Relaxed structures from a DFT study of an O vacancy near the interface of amorphous Al2O3 on amorphous InGaZn4O7

They can include metastable forms and reference structures, such as a clean host or a free molecule. Learned potentials proposed many of the starting structures, and made any amorphous part.

A periodic cell (Al52Ga11In11O154Zn44, charge +2), relaxed in HSE06:
272
Lattice="11 0 0 0 11 0 0 0 25.5228" pbc="T T T"
O 2.214 0.321 0.005
Al 3.646 1.353 0.024
Zn 0.556 1.307 0.087
O 5.679 4.006 0.149
O 8.494 7.612 0.232
Al 10.681 4.593 0.315
Zn 5.114 8.631 0.336
In 7.367 5.698 0.436
Zn 2.223 6.968 0.4
Ga 6.675 0.546 0.472
O 7.025 9.765 0.515
Zn 10.543 8.015 0.554
O 3.277 8.861 0.765
Zn 8.687 2.325 1.379
O 3.078 5.596 1.406
O 6.126 7.172 1.497
O 4.047 1.865 1.681
O 10.459 1.486 1.789
In 7.77 8.555 1.993
O 6.949 1.407 2.1
O 7.861 4.136 2.092
O 10.871 4.425 2.112
O 1.116 7.54 2.133
In 5.769 3.212 2.252
Zn 4.486 6.516 2.397
O 9.786 9 2.412
Zn 1.427 5.617 2.587
Zn 2.52 8.913 2.603
Zn 10.722 10.734 2.613
Ga 3.119 0.943 3.015
O 1.724 10.661 3.04
Zn 0.398 2.683 3.102
O 4.95 4.865 3.3
Zn 10.771 7.749 3.598
O 3.906 7.925 3.639
O 7.116 9.602 3.608
In 9.065 4.599 3.724
O 4.479 0.027 3.836
O 2.246 2.426 3.765
Zn 6.358 0.714 3.896
O 5.673 2.572 4.359
O 2.127 5.44 4.436
O 10.26 6.078 4.52
Zn 5.378 8.947 4.462
In 3.518 3.82 4.63
O 10.211 10.984 4.59
O 10.291 3.189 4.734
Ga 8.614 10 4.696
Zn 5.807 5.7 4.836
O 1.008 8.364 4.981
Zn 2.707 7.31 5.096
Zn 1.044 10.326 5.086
O 7.711 5.173 5.259
O 9.084 8.359 5.345
O 7.696 0.395 5.465
O 6.276 7.393 5.586
Zn 4.221 0.395 5.747
In 0.515 4.794 5.666
Zn 9.442 1.569 5.915
Ga 8.009 6.931 5.976
O 4.715 4.618 6.083
O 2.369 0.187 6.186
O 5.17 9.758 6.187
In 6.403 3.178 6.269
O 1.876 3.556 6.655
In 10.735 7.943 6.672
O 3.254 7.76 6.886
O 5.312 1.448 7.015
Zn 1.532 1.642 7.047
Zn 6.6 10.85 7.028
O 8.171 2.474 7.151
O 0.54 6.118 7.346
Zn 5.278 8.207 7.334
O 10.683 1.476 7.537
O 0.654 9.508 7.529
Zn 2.647 9.581 7.516
O 8.856 7.13 7.648
Zn 4.668 5.131 7.974
Zn 2.313 6.768 8.23
O 6.206 4.016 8.252
Zn 9.719 2.882 8.544
Ga 1.974 3.82 8.526
O 6.756 9.602 8.484
Zn 4.225 1.179 8.619
O 5.609 6.748 8.551
Zn 0.009 10.89 8.692
O 2.534 2.102 8.893
Zn 7.029 2.388 8.872
O 3.82 10.287 8.904
Zn 7.211 5.569 9.025
Zn 10.248 5.724 8.954
O 3.096 5.13 9.095
O 8.778 4.499 9.323
In 8.354 8.542 9.265
O 0.381 4.011 9.389
O 9.498 10.185 9.732
O 2.296 7.78 9.809
O 5.699 1.395 9.943
O 8.598 2.069 10.094
Zn 5.697 10.25 10.142
O 10.412 7.159 10.234
O 1.166 10.992 10.274
O 7.524 7.069 10.439
Zn 5.501 7.288 10.417
In 2.834 9.619 10.701
Ga 8.568 0.408 10.879
In 2.148 1.7 11.011
Ga 1.057 7.288 11.045
Ga 8.441 3.685 11.146
O 4.744 8.848 11.245
O 6.612 3.919 11.321
Zn 3.455 5.112 11.275
Ga 5.406 2.489 11.397
Zn 0.418 4.403 11.382
O 7.203 10.359 11.371
O 3.703 3.19 11.452
Zn 10.793 10.019 11.453
O 3.506 0.321 11.803
O 9.615 4.949 11.841
Zn 8.978 6.949 11.772
O 1.693 5.794 12.018
O 4.941 6.149 11.954
O 1.197 8.822 12.038
O 9.782 0.453 12.228
O 0.725 2.673 12.161
O 9.421 8.66 12.641
Zn 6.463 5.302 12.793
O 8.448 2.652 12.885
Zn 4.734 7.858 13.003
O 5.642 1.639 13.115
Zn 7.766 9.588 13.054
Ga 10.19 2.015 13.171
Al 4.134 0.535 13.41
O 8.003 6.243 13.609
Zn 0.029 8.579 13.706
Zn 9.671 5.289 13.813
O 3.003 7.546 13.882
Ga 7.111 2.423 14.124
Zn 4.313 3.264 14.112
Al 2.005 6.087 14.051
O 6.353 8.334 14.102
Zn 1.579 2.69 14.166
O 2.719 4.441 14.22
O 0.218 6.666 14.229
O 3.202 1.671 14.262
O 6.18 4.07 14.34
O 4.232 9.989 14.333
O 0.22 1.251 14.431
O 10.504 3.714 14.398
O 7.212 10.656 14.61
O 1.239 9.632 14.848
Al 7.572 7.319 14.979
Al 2.857 8.93 14.954
Al 5.795 9.771 15.252
Al 0.368 0.004 15.571
O 7.799 1.896 15.768
O 9.056 7.821 15.839
Al 8.127 0.189 15.986
O 4.336 5.695 16.002
O 1.813 6.019 15.986
O 9.71 10.424 15.959
Al 10.747 3.767 16.116
Al 2.95 4.451 16.147
Al 5.887 4.78 16.066
Al 0.171 6.716 16.06
O 4.585 3.25 16.168
O 6.812 6.374 16.227
O 1.486 3.265 16.259
O 5.327 0.166 16.552
O 10.093 5.413 16.576
O 3.181 8.414 16.596
O 6.385 8.906 16.69
O 7.383 4.154 16.986
Al 9.729 8.968 16.97
O 0.901 0.541 17.075
Al 4.835 1.785 17.117
O 0.326 8.191 17.075
O 9.841 2.868 17.256
Al 3.502 6.507 17.396
Al 1.608 2.006 17.533
Al 7.954 2.533 17.535
Al 8.54 5.362 17.536
O 7.733 0.03 17.732
Al 6.419 7.46 17.786
Al 1.916 8.653 17.833
O 3.277 1.539 17.938
O 3.056 4.743 17.924
Al 6.081 10.247 17.96
O 6.159 2.335 18.218
O 5.017 6.564 18.42
O 7.773 6.595 18.56
O 2.416 7.2 18.63
O 9.479 9.444 18.668
O 2.213 10.034 18.846
O 1.084 2.95 18.928
O 8.784 1.904 19.109
Al 10.19 3.077 19.109
O 9.169 4.58 19.095
O 5.976 8.828 19.061
Al 8.939 0.145 19.239
Al 3.317 0.345 19.24
O 5.074 0.122 19.31
Al 2.492 4.19 19.463
Al 5.727 3.106 19.724
O 3.924 3.118 20.089
O 6.439 4.699 20.067
O 1.138 5.291 20.088
Al 8.182 5.633 20.136
Al 5.179 5.94 20.058
Al 10.004 8.52 20.06
O 0.727 8.409 20.154
O 10.686 0.243 20.276
Al 2.02 6.963 20.334
Al 1.192 10.137 20.423
O 9.32 7.016 20.451
Al 5.022 8.666 20.541
O 3.565 5.593 20.639
O 7.763 10.809 20.569
Al 6.102 0.342 20.814
O 2.451 0.43 20.794
O 10.534 3.021 20.964
O 3.302 8.355 20.98
O 5.869 2.053 21.144
O 5.842 7.18 21.156
Al 0.581 4.348 21.431
Al 10.763 1.414 21.672
O 9.538 9.185 21.66
O 5.313 9.995 21.654
Al 4.202 2.618 21.818
O 8.412 5.536 22.005
O 2.197 3.745 22.059
O 1.828 6.65 22.15
Al 9.052 7.286 22.176
Al 8.414 10.468 22.235
O 0.976 10.054 22.373
O 9.267 1.091 22.547
Al 3.271 5.35 22.49
Al 2.358 0.307 22.581
Al 2.966 8.074 22.744
O 3.952 1.151 22.794
O 4.682 4.059 22.795
O 6.863 0.304 23.03
O 1.077 1.601 22.971
O 10.813 4.804 22.981
Al 5.957 7.239 23.001
O 7.644 7.908 22.988
O 4.204 6.836 23.146
O 7.578 3.362 23.335
Al 8.999 4.555 23.296
O 10.439 7.487 23.285
Al 10.634 9.294 23.37
Al 5.085 10.586 23.366
Al 7.923 1.65 23.525
O 3.282 9.844 23.494
Al 0.823 6.372 23.679
Al 1.666 3.278 23.783
Al 6.058 4.184 23.867
O 8.977 9.9 23.922
O 2.274 5.104 24.096
O 6.495 5.859 24.057
O 5.782 8.844 24.078
O 1.951 7.871 24.246
Al 7.7 8.84 24.518
O 3.057 2.767 24.784
Al 2.159 9.574 25.002
O 5.08 0.428 25.076
O 0.408 3.168 25.103
O 9.056 4.705 25.096
O 0.327 9.569 25.094
O 8.041 1.526 25.258
Zn 3.624 4.432 25.511
O 0.306 6.192 25.465

A periodic cell (Al52Ga11In11O154Zn44, charge +1, net moment 1 μB), relaxed in HSE06:
272
Lattice="11 0 0 0 11 0 0 0 25.5228" pbc="T T T"
Al 3.626 1.337 0.031
Zn 3.594 4.4 0.029
Zn 0.557 1.336 0.174
O 5.603 3.969 0.154
Al 10.66 4.59 0.32
Zn 2.269 6.949 0.325
O 8.546 7.649 0.276
Zn 5.08 8.629 0.348
Zn 10.547 7.909 0.436
Ga 6.665 0.492 0.496
In 7.37 5.697 0.503
O 7.025 9.714 0.571
O 3.207 8.829 0.757
Zn 8.629 2.313 1.408
O 3.003 5.606 1.421
O 6.017 7.164 1.421
O 3.984 1.87 1.685
O 10.438 1.557 1.828
O 6.898 1.39 2.094
O 7.789 4.084 2.063
O 10.809 4.508 2.122
O 0.886 7.614 2.108
In 7.719 8.438 2.101
In 5.711 3.196 2.287
Zn 4.444 6.516 2.407
Zn 1.352 5.707 2.556
Zn 2.41 8.923 2.592
Zn 10.738 10.882 2.782
O 9.549 9.297 2.912
Ga 3.072 0.971 3.047
O 1.7 10.688 3.032
Zn 0.349 2.786 3.147
O 4.864 4.867 3.325
Zn 10.649 7.806 3.641
O 3.808 7.929 3.623
O 6.973 9.585 3.621
In 8.964 4.729 3.684
O 4.43 0.037 3.835
O 2.196 2.467 3.776
Zn 6.339 0.669 3.867
O 5.629 2.547 4.362
O 1.969 5.494 4.431
Zn 5.3 8.952 4.455
Ga 8.651 10 4.574
O 10.243 3.352 4.717
In 3.408 3.884 4.673
O 10.275 0.134 4.754
Zn 5.765 5.713 4.848
O 9.957 6.271 4.774
O 0.956 8.395 4.976
Zn 2.641 7.333 5.103
O 7.608 5.044 5.301
Zn 1.011 10.348 5.261
O 7.694 0.4 5.367
O 6.342 7.38 5.559
Zn 4.276 0.483 5.726
In 0.397 4.864 5.714
O 8.982 8.584 5.696
Zn 9.432 1.532 5.942
Ga 8.112 6.887 5.905
O 4.656 4.637 6.092
O 2.429 0.257 6.207
In 6.451 3.215 6.21
O 5.096 9.757 6.2
O 1.831 3.618 6.654
In 10.726 7.997 6.714
O 3.27 7.751 6.869
Zn 6.639 10.816 6.93
O 5.379 1.462 7.027
Zn 1.538 1.691 7.041
O 8.191 2.448 7.151
Zn 5.354 8.166 7.27
O 0.55 6.179 7.382
O 0.75 9.553 7.494
Zn 2.789 9.611 7.464
O 10.714 1.5 7.584
O 8.798 6.97 7.701
Zn 4.693 5.124 7.983
O 6.255 4.042 8.205
Zn 2.344 6.795 8.238
O 6.763 9.617 8.44
Zn 9.707 2.88 8.546
Ga 1.979 3.854 8.525
O 5.619 6.756 8.545
Zn 4.246 1.205 8.593
Zn 0.05 10.893 8.684
Zn 7.011 2.377 8.826
O 2.561 2.14 8.894
Zn 7.297 5.626 8.882
O 3.849 10.321 8.937
Zn 10.248 5.731 8.964
O 3.118 5.143 9.113
In 8.339 8.534 9.199
O 8.789 4.484 9.342
O 0.4 4.039 9.407
O 9.519 10.156 9.702
O 2.326 7.776 9.836
O 5.7 1.409 9.943
O 8.579 2.058 10.087
Zn 5.697 10.246 10.096
O 10.442 7.154 10.255
O 1.18 10.994 10.282
O 7.543 7.084 10.423
Zn 5.53 7.281 10.411
In 2.849 9.626 10.704
Ga 8.571 0.388 10.837
In 2.161 1.709 10.997
Ga 8.432 3.687 11.124
Ga 1.082 7.282 11.061
O 4.758 8.845 11.243
Zn 3.47 5.114 11.254
O 7.202 10.351 11.342
Ga 5.413 2.48 11.403
O 6.611 3.905 11.352
Zn 0.416 4.407 11.387
Zn 10.793 9.999 11.43
O 3.712 3.192 11.489
O 3.499 0.325 11.819
O 9.61 4.945 11.845
Zn 8.988 6.957 11.75
O 1.706 5.787 12.04
O 4.949 6.148 11.953
O 1.202 8.824 12.049
O 9.781 0.44 12.196
O 0.73 2.668 12.159
O 9.416 8.658 12.651
Zn 6.47 5.301 12.789
O 8.459 2.65 12.893
Zn 4.733 7.857 12.989
Zn 7.755 9.589 13.032
O 5.64 1.633 13.131
Ga 10.191 1.994 13.142
Al 4.127 0.54 13.423
O 8.004 6.24 13.615
Zn 0.028 8.581 13.703
Zn 9.669 5.285 13.806
O 3.008 7.542 13.887
Al 2.009 6.082 14.042
Ga 7.117 2.425 14.122
Zn 4.31 3.263 14.093
O 6.347 8.33 14.103
Zn 1.57 2.693 14.158
O 2.722 4.439 14.231
O 0.224 6.669 14.237
O 3.195 1.671 14.283
O 6.182 4.068 14.343
O 4.229 9.99 14.34
O 0.205 1.248 14.424
O 10.527 3.727 14.399
O 7.214 10.643 14.61
O 1.239 9.631 14.852
Al 7.568 7.317 14.977
Al 2.857 8.928 14.953
Al 5.793 9.763 15.25
Al 0.365 0.004 15.567
O 7.794 1.888 15.773
O 9.039 7.826 15.85
Al 8.123 0.181 15.987
O 4.341 5.693 16.009
O 1.822 6.018 15.994
O 9.711 10.424 15.967
Al 10.753 3.773 16.116
Al 2.957 4.443 16.146
Al 5.889 4.776 16.062
Al 0.183 6.712 16.062
O 4.585 3.247 16.168
O 6.813 6.371 16.231
O 1.489 3.263 16.263
O 5.328 0.164 16.554
O 10.098 5.418 16.585
O 3.179 8.415 16.597
O 6.36 8.898 16.695
O 7.385 4.152 16.984
Al 9.726 8.966 16.974
O 0.902 0.541 17.07
Al 4.834 1.781 17.113
O 0.323 8.19 17.074
O 9.842 2.873 17.251
Al 3.496 6.5 17.397
Al 1.611 2.003 17.531
Al 7.954 2.533 17.53
Al 8.539 5.364 17.535
O 7.729 0.009 17.732
Al 6.414 7.454 17.788
Al 1.913 8.651 17.829
O 3.278 1.531 17.94
O 3.059 4.735 17.927
Al 6.074 10.24 17.966
O 6.159 2.331 18.215
O 5.009 6.568 18.431
O 7.769 6.59 18.565
O 2.405 7.195 18.625
O 9.476 9.433 18.674
O 2.202 10.031 18.845
O 1.085 2.941 18.928
O 8.783 1.894 19.095
Al 10.188 3.07 19.102
O 9.165 4.574 19.094
O 5.985 8.821 19.072
Al 8.93 0.135 19.24
Al 3.313 0.337 19.244
O 5.071 0.114 19.318
Al 2.495 4.182 19.467
Al 5.723 3.098 19.721
O 3.922 3.107 20.09
O 6.436 4.691 20.06
O 1.134 5.281 20.079
Al 8.176 5.624 20.139
Al 5.181 5.937 20.066
Al 9.995 8.512 20.07
O 0.72 8.404 20.163
O 10.672 0.237 20.275
Al 2.017 6.953 20.329
Al 1.179 10.135 20.424
O 9.311 7.007 20.462
O 3.566 5.583 20.636
Al 5.031 8.652 20.551
O 7.754 10.806 20.57
Al 6.095 0.337 20.832
O 2.444 0.418 20.794
O 10.524 3.011 20.951
O 3.305 8.341 20.971
O 5.869 2.051 21.141
O 5.849 7.169 21.175
Al 0.576 4.334 21.421
Al 10.748 1.409 21.674
O 9.514 9.178 21.666
O 5.305 9.983 21.66
Al 4.208 2.614 21.823
O 8.39 5.526 22.006
O 2.192 3.742 22.051
O 1.829 6.635 22.135
Al 9.03 7.276 22.188
Al 8.397 10.471 22.241
O 0.951 10.063 22.372
O 9.249 1.096 22.547
Al 3.276 5.336 22.491
Al 2.346 0.31 22.585
Al 2.966 8.068 22.733
O 3.949 1.143 22.788
O 4.686 4.057 22.79
O 6.844 0.309 23.017
O 1.067 1.61 22.951
O 10.8 4.795 22.964
Al 5.957 7.228 23.038
O 7.644 7.886 23.043
O 4.2 6.831 23.149
Al 8.974 4.552 23.305
O 10.43 7.476 23.282
O 7.559 3.355 23.363
Al 10.612 9.293 23.366
Al 5.074 10.568 23.378
Al 7.909 1.642 23.547
O 3.264 9.838 23.485
Al 0.818 6.347 23.646
Al 1.655 3.267 23.78
Al 6.033 4.178 23.91
O 8.957 9.905 23.919
O 2.286 5.093 24.086
O 6.492 5.847 24.102
O 5.768 8.853 24.087
O 1.929 7.867 24.209
Al 7.704 8.842 24.571
O 3.038 2.746 24.775
Al 2.118 9.567 24.989
O 5.061 0.399 25.091
O 0.404 3.173 25.113
O 9.051 4.726 25.091
O 0.295 9.532 25.084
O 8.027 1.483 25.272
O 0.344 6.149 25.425
O 2.18 0.316 25.499

A periodic cell (Al52Ga11In11O154Zn44), relaxed in HSE06:
272
Lattice="11 0 0 0 11 0 0 0 25.5228" pbc="T T T"
Al 3.653 1.331 0.018
Zn 3.596 4.391 0.025
O 5.58 3.942 0.129
Zn 0.584 1.356 0.191
O 8.568 7.618 0.242
Al 10.685 4.592 0.29
Zn 2.272 6.968 0.342
Zn 10.54 7.896 0.431
Zn 5.124 8.634 0.386
Ga 6.696 0.408 0.536
In 7.394 5.673 0.511
O 7.041 9.629 0.637
O 3.223 8.841 0.755
Zn 8.61 2.319 1.409
O 3 5.598 1.41
O 5.983 7.111 1.373
O 3.974 1.887 1.671
O 10.437 1.584 1.81
O 7.753 4.038 2.013
O 6.886 1.358 2.101
O 10.848 4.533 2.07
O 0.908 7.623 2.093
In 7.777 8.198 2.216
In 5.722 3.188 2.284
Zn 4.444 6.505 2.396
Zn 1.364 5.705 2.551
Zn 2.428 8.943 2.589
Zn 10.688 10.916 2.754
O 9.569 9.323 2.947
Ga 3.058 1.012 3.035
O 1.683 10.717 3.017
Zn 0.285 2.856 3.154
O 4.856 4.863 3.327
In 8.906 5.05 3.556
Zn 10.669 7.822 3.617
O 3.82 7.933 3.613
O 6.985 9.55 3.598
O 4.394 0.053 3.832
O 2.163 2.491 3.771
Zn 6.319 0.648 3.856
O 5.609 2.542 4.36
O 1.951 5.521 4.44
Zn 5.329 8.939 4.451
O 10.169 3.536 4.623
Ga 8.637 9.998 4.569
O 10.27 0.187 4.748
In 3.391 3.903 4.665
Zn 5.774 5.724 4.841
O 0.998 8.47 4.933
O 9.986 6.433 4.972
Zn 2.652 7.345 5.094
Zn 1.066 10.427 5.088
O 7.609 5.075 5.299
O 7.67 0.404 5.351
O 6.33 7.395 5.577
Zn 4.259 0.494 5.723
In 0.354 4.886 5.717
O 8.922 8.692 5.839
Ga 8.116 6.923 5.923
Zn 9.39 1.5 5.957
O 4.642 4.651 6.084
O 2.4 0.251 6.209
In 6.467 3.242 6.177
O 5.077 9.765 6.188
O 1.787 3.614 6.649
In 10.754 8.007 6.631
O 3.26 7.744 6.871
Zn 6.623 10.816 6.914
O 5.373 1.476 7.02
Zn 1.505 1.686 7.041
O 8.188 2.456 7.147
Zn 5.316 8.165 7.257
O 0.55 6.192 7.411
Zn 2.757 9.61 7.454
O 10.69 1.472 7.598
O 0.769 9.438 7.626
O 8.728 6.93 7.739
Zn 4.689 5.138 7.972
O 6.261 4.06 8.182
Zn 2.313 6.818 8.252
Zn 9.699 2.877 8.547
Ga 1.966 3.859 8.51
O 5.605 6.772 8.548
O 6.744 9.659 8.454
Zn 4.234 1.202 8.575
Zn 0.037 10.856 8.679
Zn 6.988 2.384 8.804
Zn 7.312 5.65 8.832
O 2.551 2.143 8.885
O 3.832 10.322 8.928
Zn 10.247 5.743 8.955
O 3.114 5.136 9.106
In 8.317 8.539 9.14
O 8.789 4.487 9.346
O 0.395 4.026 9.413
O 9.494 10.144 9.714
O 5.68 1.423 9.933
O 2.398 7.725 9.897
O 8.559 2.059 10.08
Zn 5.694 10.263 10.103
O 10.471 7.125 10.287
O 1.172 10.989 10.283
O 7.544 7.116 10.423
Zn 5.532 7.294 10.408
In 2.846 9.626 10.693
Ga 8.561 0.393 10.837
In 2.152 1.711 10.981
Ga 8.423 3.693 11.109
Ga 1.105 7.269 11.084
Zn 3.473 5.121 11.223
O 4.764 8.861 11.25
Ga 5.404 2.482 11.399
O 6.605 3.902 11.363
Zn 0.406 4.41 11.381
Zn 10.78 9.983 11.415
O 7.168 10.412 11.383
O 3.704 3.196 11.497
Zn 8.993 6.967 11.729
O 3.488 0.33 11.819
O 9.601 4.939 11.85
O 4.947 6.152 11.949
O 1.712 5.77 12.065
O 1.199 8.825 12.053
O 9.787 0.44 12.184
O 0.73 2.669 12.16
O 9.409 8.661 12.661
Zn 6.47 5.307 12.784
O 8.461 2.646 12.895
Zn 4.73 7.86 12.98
Zn 7.747 9.59 13.027
O 5.628 1.642 13.137
Ga 10.19 1.989 13.131
Al 4.117 0.54 13.42
O 8.001 6.243 13.618
Zn 0.025 8.584 13.702
Zn 9.666 5.288 13.8
O 3.009 7.54 13.888
Al 2.012 6.074 14.034
Ga 7.117 2.425 14.118
Zn 1.568 2.696 14.149
Zn 4.311 3.257 14.083
O 6.341 8.332 14.105
O 2.728 4.433 14.24
O 0.229 6.674 14.242
O 3.187 1.665 14.292
O 6.185 4.069 14.343
O 4.226 9.993 14.341
O 0.193 1.257 14.431
O 10.538 3.741 14.4
O 7.213 10.641 14.616
Al 2.857 8.928 14.949
O 1.241 9.636 14.851
Al 7.565 7.319 14.975
Al 5.791 9.763 15.252
Al 0.367 0.008 15.566
O 7.796 1.886 15.773
O 9.03 7.83 15.855
Al 8.125 0.179 15.988
O 4.345 5.687 16.011
O 1.831 6.013 15.997
O 9.714 10.424 15.968
Al 10.762 3.775 16.116
Al 2.963 4.436 16.147
Al 5.894 4.775 16.058
Al 0.196 6.709 16.063
O 4.59 3.242 16.165
O 6.809 6.373 16.228
O 1.494 3.259 16.267
O 5.33 0.16 16.559
O 10.108 5.421 16.593
O 3.18 8.416 16.593
O 6.356 8.896 16.696
O 7.394 4.154 16.98
Al 9.728 8.965 16.974
O 0.905 0.542 17.07
Al 4.84 1.779 17.111
O 0.327 8.19 17.071
O 9.846 2.877 17.249
Al 3.499 6.492 17.396
Al 1.619 2 17.534
Al 7.96 2.534 17.525
Al 8.551 5.36 17.538
O 7.735 0.002 17.732
Al 6.418 7.45 17.785
Al 1.918 8.65 17.828
O 3.286 1.524 17.94
O 3.065 4.727 17.929
Al 6.081 10.237 17.972
O 6.167 2.329 18.207
O 5.013 6.565 18.429
O 7.774 6.586 18.561
O 2.408 7.191 18.62
O 9.484 9.43 18.675
O 2.211 10.029 18.842
O 1.09 2.936 18.93
O 8.787 1.89 19.088
Al 10.194 3.064 19.103
O 9.171 4.571 19.096
O 5.996 8.814 19.072
Al 8.936 0.131 19.243
Al 3.328 0.33 19.246
O 5.085 0.111 19.328
Al 2.508 4.181 19.477
Al 5.733 3.09 19.717
O 6.444 4.684 20.049
O 3.934 3.095 20.084
O 1.137 5.281 20.073
Al 8.18 5.622 20.14
Al 5.191 5.93 20.063
Al 10.002 8.511 20.074
O 0.727 8.403 20.157
O 10.679 0.236 20.27
Al 2.025 6.952 20.326
Al 1.187 10.135 20.425
O 9.312 7.009 20.46
O 3.573 5.572 20.622
Al 5.047 8.641 20.553
O 7.764 10.797 20.571
O 2.457 0.411 20.792
Al 6.109 0.33 20.859
O 10.525 3.004 20.949
O 3.319 8.331 20.962
O 5.885 2.049 21.136
O 5.866 7.156 21.171
Al 0.579 4.33 21.414
Al 10.753 1.402 21.677
O 9.524 9.179 21.665
O 5.314 9.966 21.663
Al 4.225 2.604 21.819
O 2.2 3.737 22.027
O 8.396 5.517 21.997
O 1.846 6.633 22.126
Al 9.038 7.269 22.191
Al 8.401 10.457 22.251
O 0.958 10.063 22.365
Al 3.29 5.329 22.483
Al 2.361 0.304 22.584
O 9.258 1.084 22.555
Al 2.987 8.061 22.731
O 3.968 1.133 22.782
O 4.699 4.053 22.771
O 1.084 1.606 22.932
O 10.805 4.798 22.948
O 6.848 0.305 22.995
Al 5.976 7.218 23.048
O 7.655 7.885 23.042
O 4.218 6.82 23.135
Al 8.977 4.54 23.299
O 10.45 7.476 23.262
O 7.567 3.335 23.367
Al 10.621 9.29 23.369
Al 5.093 10.54 23.392
O 3.274 9.833 23.477
Al 7.915 1.622 23.566
Al 0.837 6.348 23.637
Al 1.676 3.257 23.762
Al 6.037 4.165 23.91
O 8.959 9.894 23.926
O 2.299 5.08 24.065
O 6.517 5.828 24.093
O 5.778 8.846 24.092
O 1.954 7.861 24.204
Al 7.726 8.813 24.608
O 3.056 2.732 24.75
Al 2.134 9.563 24.987
O 5.085 0.373 25.101
O 0.424 3.171 25.083
O 9.072 4.709 25.074
O 0.311 9.519 25.078
O 8.027 1.431 25.284
O 0.363 6.154 25.4
O 2.194 0.318 25.484
